Relaxed crystal structures

Sc2B3 (R-3m), relaxed in r2SCAN:
{"group": "R-3m", "cell": {"a": 3.154, "c": 40.17}, "sites": [["Sc", "6c", 0, 0, 0.0437], ["Sc", "6c", 0, 0, 0.1306], ["B", "6c", 0, 0, 0.3334], ["B", "6c", 0, 0, 0.4212], ["B", "6c", 0, 0, 0.245]]}

ScB (R-3m), relaxed in LDA:
{"group": "R-3m", "cell": {"a": 3.111, "c": 18.68}, "sites": [["Sc", "6c", 0, 0, 0.0907], ["B", "6c", 0, 0, 0.3324]]}

Sc2B (R-3m), relaxed in LDA:
{"group": "R-3m", "cell": {"a": 3.122, "c": 34.288}, "sites": [["Sc", "6c", 0, 0, 0.0495], ["Sc", "6c", 0, 0, 0.2037], ["B", "6c", 0, 0, 0.3329]]}

Sc2NiB2 (Cmmm), relaxed in r2SCAN:
{"group": "Cmmm", "cell": {"a": 3.142, "b": 11.303, "c": 3.469}, "sites": [["Ni", "2a", 0, 0, 0], ["B", "4i", 0, 0.2114, 0], ["Sc", "4j", 0, 0.3692, 0.5]]}

Sc2NiB2 (P-6m2), relaxed in r2SCAN:
{"group": "P-6m2", "cell": {"a": 3.137, "c": 7.419}, "sites": [["Sc", "2g", 0, 0, 0.2375], ["B", "1c", "1/3", "2/3", 0], ["B", "1e", "2/3", "1/3", 0], ["Ni", "1d", "1/3", "2/3", 0.5]]}

Sc5B6 (P-6m2), relaxed in LDA:
{"group": "P-6m2", "cell": {"a": 3.103, "c": 15.768}, "sites": [["Sc", "2g", 0, 0, 0.1095], ["Sc", "2g", 0, 0, 0.327], ["Sc", "1d", "1/3", "2/3", 0.5], ["B", "1c", "1/3", "2/3", 0], ["B", "1e", "2/3", "1/3", 0], ["B", "2h", "1/3", "2/3", 0.2203], ["B", "2i", "2/3", "1/3", 0.2194]]}

Sc5B6 (R-3m), relaxed in r2SCAN:
{"group": "R-3m", "cell": {"a": 3.16, "c": 48.412}, "sites": [["Sc", "6c", 0, 0, 0.0363], ["Sc", "6c", 0, 0, 0.1084], ["Sc", "3b", 0, 0, 0.5], ["B", "6c", 0, 0, 0.3333], ["B", "6c", 0, 0, 0.4065], ["B", "6c", 0, 0, 0.2605]]}

Sc4Ni3 (I4/mmm), relaxed in r2SCAN:
{"group": "I4/mmm", "cell": {"a": 3.156, "c": 24.021}, "sites": [["Ni", "2a", 0, 0, 0], ["Ni", "4e", 0, 0, 0.131], ["Sc", "4e", 0, 0, 0.4348], ["Sc", "4e", 0, 0, 0.306]]}

Sc3B4 (R-3m), relaxed in LDA:
{"group": "R-3m", "cell": {"a": 3.107, "c": 29.092}, "sites": [["Sc", "3a", 0, 0, 0], ["Sc", "6c", 0, 0, 0.1173], ["B", "6c", 0, 0, 0.3929], ["B", "6c", 0, 0, 0.2733]]}

ScNi (Cmcm), relaxed in LDA:
{"group": "Cmcm", "cell": {"a": 3.268, "b": 9.18, "c": 4.072}, "sites": [["Sc", "4c", 0, 0.1403, 0.25], ["Ni", "4c", 0, 0.4224, 0.25]]}

ScNi (Cmcm), relaxed in r2SCAN:
{"group": "Cmcm", "cell": {"a": 3.204, "b": 27.229, "c": 4.34}, "sites": [["Sc", "4c", 0, 0.0415, 0.25], ["Sc", "4c", 0, 0.8782, 0.25], ["Sc", "4c", 0, 0.21, 0.25], ["Ni", "4c", 0, 0.4608, 0.25], ["Ni", "4c", 0, 0.6246, 0.25], ["Ni", "4c", 0, 0.3061, 0.25]]}
